Relaxed structures: K2Li2TiSe4

Shear strain was applied to K2Li2TiSe4 between [100] and [001]. The strain is the decrease of the right angle between them, in hundredths of a radian. Indices refer to the conventional cell of the ordered crystal (C222). Only the atoms relaxed in the strained cells.

K2Li2TiSe4 (C222), relaxed in AM05 (VASP):
{"group": "C222", "cell": {"a": 6.115, "b": 13.274, "c": 6.09}, "sites": [["K", "4k", 0.25, 0.25, 0.2507], ["Li", "2a", 0, 0, 0], ["Li", "2c", 0, 0.5, 0.5], ["Se", "8l", 0.2251, 0.3968, 0.7743], ["Ti", "2b", 0, 0.5, 0]]}

K2Li2TiSe4 (C222), relaxed in r2SCAN+D3(BJ)-ATM (our DFT code):
{"group": "C222", "cell": {"a": 6.026, "b": 13.123, "c": 5.995}, "sites": [["K", "4k", 0.25, 0.25, 0.2588], ["Li", "2a", 0, 0, 0], ["Li", "2c", 0, 0.5, 0.5], ["Se", "8l", 0.2292, 0.3957, 0.7705], ["Ti", "2b", 0, 0.5, 0]]}

K2Li2TiSe4 (C222), relaxed in MS-PBEl (VASP):
{"group": "C222", "cell": {"a": 6.198, "b": 13.599, "c": 6.161}, "sites": [["K", "4k", 0.25, 0.25, 0.2504], ["Li", "2a", 0, 0, 0], ["Li", "2c", 0, 0.5, 0.5], ["Se", "8l", 0.2244, 0.399, 0.7747], ["Ti", "2b", 0, 0.5, 0]]}

K2Li2TiSe4 (C222), relaxed in vdW-DF (SIESTA):
{"group": "C222", "cell": {"a": 6.23, "b": 13.607, "c": 6.201}, "sites": [["K", "4k", 0.25, 0.25, 0.2541], ["Li", "2a", 0, 0, 0], ["Li", "2c", 0, 0.5, 0.5], ["Se", "8l", 0.2261, 0.3969, 0.7732], ["Ti", "2b", 0, 0.5, 0]]}

K2Li2TiSe4 (C222), +0.75% shear strain between [100] and [001], relaxed in r2SCAN (our DFT code):
{"group": "C2", "cell": {"a": 6.09, "b": 13.274, "c": 6.059, "beta": 90.43}, "sites": [["K", "4c", 0.2497, 0.75, 0.7444], ["Li", "2a", 0, 0.0003, 0], ["Li", "2b", 0, 0.5003, 0.5], ["Se", "4c", 0.226, 0.3965, 0.7735], ["Se", "4c", 0.2276, 0.6033, 0.2283], ["Ti", "2a", 0, 0.4999, 0]]}

K2Li2TiSe4 (C222), +0.75% shear strain between [100] and [001], relaxed in PBEsol (our DFT code):
{"group": "C2", "cell": {"a": 6.035, "b": 13.026, "c": 6.005, "beta": 90.43}, "sites": [["K", "4c", 0.2497, 0.75, 0.744], ["Li", "2a", 0, 0.0004, 0], ["Li", "2b", 0, 0.5003, 0.5], ["Se", "4c", 0.2274, 0.3949, 0.7723], ["Se", "4c", 0.2291, 0.6048, 0.2295], ["Ti", "2a", 0, 0.4999, 0]]}

K2Li2TiSe4 (C222), +0.75% shear strain between [100] and [001], relaxed in AM05 (VASP):
{"group": "C2", "cell": {"a": 6.116, "b": 13.271, "c": 6.091, "beta": 90.43}, "sites": [["K", "4c", 0.2497, 0.75, 0.7494], ["Li", "2a", 0, 0.0003, 0], ["Li", "2b", 0, 0.5002, 0.5], ["Se", "4c", 0.2243, 0.3966, 0.7752], ["Se", "4c", 0.2259, 0.6031, 0.2266], ["Ti", "2a", 0, 0.4999, 0]]}

K2Li2TiSe4 (C222), +0.75% shear strain between [100] and [001], relaxed in vdW-DF (SIESTA):
{"group": "C2", "cell": {"a": 6.23, "b": 13.608, "c": 6.201, "beta": 90.43}, "sites": [["K", "4c", 0.2498, 0.75, 0.746], ["Li", "2a", 0, 0.0003, 0], ["Li", "2b", 0, 0.5001, 0.5], ["Se", "4c", 0.2253, 0.3968, 0.7742], ["Se", "4c", 0.2269, 0.6031, 0.2277], ["Ti", "2a", 0, 0.4999, 0]]}

K2Li2TiSe4 (C222), +1.5% shear strain between [100] and [001], relaxed in r2SCAN (our DFT code):
{"group": "C2", "cell": {"a": 6.09, "b": 13.274, "c": 6.059, "beta": 90.86}, "sites": [["K", "4c", 0.2495, 0.75, 0.7444], ["Li", "2a", 0, 0.0007, 0], ["Li", "2b", 0, 0.5005, 0.5], ["Se", "4c", 0.2252, 0.3964, 0.7744], ["Se", "4c", 0.2285, 0.6031, 0.2292], ["Ti", "2a", 0, 0.4998, 0]]}

K2Li2TiSe4 (C222), +1.5% shear strain between [100] and [001], relaxed in PBEsol (our DFT code):
{"group": "C2", "cell": {"a": 6.035, "b": 13.026, "c": 6.005, "beta": 90.86}, "sites": [["K", "4c", 0.2494, 0.75, 0.744], ["Li", "2a", 0, 0.0008, 0], ["Li", "2b", 0, 0.5006, 0.5], ["Se", "4c", 0.2266, 0.3948, 0.7733], ["Se", "4c", 0.2299, 0.6047, 0.2304], ["Ti", "2a", 0, 0.4998, 0]]}

K2Li2TiSe4 (C222), +1.5% shear strain between [100] and [001], relaxed in AM05 (VASP):
{"group": "C2", "cell": {"a": 6.116, "b": 13.271, "c": 6.092, "beta": 90.86}, "sites": [["K", "4c", 0.2497, 0.7499, 0.7493], ["Li", "2a", 0, 0.0006, 0], ["Li", "2b", 0, 0.5005, 0.5], ["Se", "4c", 0.2234, 0.3965, 0.7761], ["Se", "4c", 0.2267, 0.603, 0.2275], ["Ti", "2a", 0, 0.4998, 0]]}

K2Li2TiSe4 (C222), +1.5% shear strain between [100] and [001], relaxed in vdW-DF (SIESTA):
{"group": "C2", "cell": {"a": 6.23, "b": 13.608, "c": 6.201, "beta": 90.86}, "sites": [["K", "4c", 0.2496, 0.75, 0.7459], ["Li", "2a", 0, 0.0005, 0], ["Li", "2b", 0, 0.5003, 0.5], ["Se", "4c", 0.2245, 0.3967, 0.775], ["Se", "4c", 0.2277, 0.603, 0.2286], ["Ti", "2a", 0, 0.4999, 0]]}

K2Li2TiSe4 (C222), +2.25% shear strain between [100] and [001], relaxed in r2SCAN (our DFT code):
{"group": "C2", "cell": {"a": 6.091, "b": 13.274, "c": 6.06, "beta": 91.29}, "sites": [["K", "4c", 0.2492, 0.75, 0.7444], ["Li", "2a", 0, 0.001, 0], ["Li", "2b", 0, 0.5008, 0.5], ["Se", "4c", 0.2244, 0.3963, 0.7753], ["Se", "4c", 0.2293, 0.603, 0.2301], ["Ti", "2a", 0, 0.4997, 0]]}

K2Li2TiSe4 (C222), +2.25% shear strain between [100] and [001], relaxed in PBEsol (our DFT code):
{"group": "C2", "cell": {"a": 6.035, "b": 13.026, "c": 6.006, "beta": 91.29}, "sites": [["K", "4c", 0.2493, 0.75, 0.7438], ["Li", "2a", 0, 0.0011, 0], ["Li", "2b", 0, 0.5009, 0.5], ["Se", "4c", 0.2258, 0.3946, 0.7742], ["Se", "4c", 0.2307, 0.6046, 0.2314], ["Ti", "2a", 0, 0.4997, 0]]}

K2Li2TiSe4 (C222), +2.25% shear strain between [100] and [001], relaxed in AM05 (VASP):
{"group": "C2", "cell": {"a": 6.116, "b": 13.271, "c": 6.092, "beta": 91.29}, "sites": [["K", "4c", 0.2498, 0.7499, 0.749], ["Li", "2a", 0, 0.0009, 0], ["Li", "2b", 0, 0.5008, 0.5], ["Se", "4c", 0.2226, 0.3964, 0.777], ["Se", "4c", 0.2275, 0.603, 0.2284], ["Ti", "2a", 0, 0.4998, 0]]}

K2Li2TiSe4 (C222), +2.25% shear strain between [100] and [001], relaxed in r2SCAN+D3(BJ)-ATM (our DFT code):
{"group": "C2", "cell": {"a": 6.026, "b": 13.123, "c": 5.995, "beta": 91.29}, "sites": [["K", "4c", 0.2488, 0.7501, 0.7413], ["Li", "2a", 0, 0.0011, 0], ["Li", "2b", 0, 0.5008, 0.5], ["Se", "4c", 0.2268, 0.3952, 0.7732], ["Se", "4c", 0.2316, 0.6039, 0.2322], ["Ti", "2a", 0, 0.4996, 0]]}

K2Li2TiSe4 (C222), +2.25% shear strain between [100] and [001], relaxed in MS-PBEl (VASP):
{"group": "C2", "cell": {"a": 6.199, "b": 13.599, "c": 6.164, "beta": 91.29}, "sites": [["K", "4c", 0.2492, 0.7502, 0.7498], ["Li", "2a", 0, 0.0006, 0], ["Li", "2b", 0, 0.5, 0.5], ["Se", "4c", 0.2221, 0.3988, 0.7776], ["Se", "4c", 0.2267, 0.6008, 0.228], ["Ti", "2a", 0, 0.5, 0]]}

K2Li2TiSe4 (C222), +2.25% shear strain between [100] and [001], relaxed in vdW-DF (SIESTA):
{"group": "C2", "cell": {"a": 6.23, "b": 13.608, "c": 6.201, "beta": 91.29}, "sites": [["K", "4c", 0.2494, 0.75, 0.7459], ["Li", "2a", 0, 0.0008, 0], ["Li", "2b", 0, 0.5005, 0.5], ["Se", "4c", 0.2237, 0.3966, 0.7759], ["Se", "4c", 0.2285, 0.6029, 0.2294], ["Ti", "2a", 0, 0.4998, 0]]}
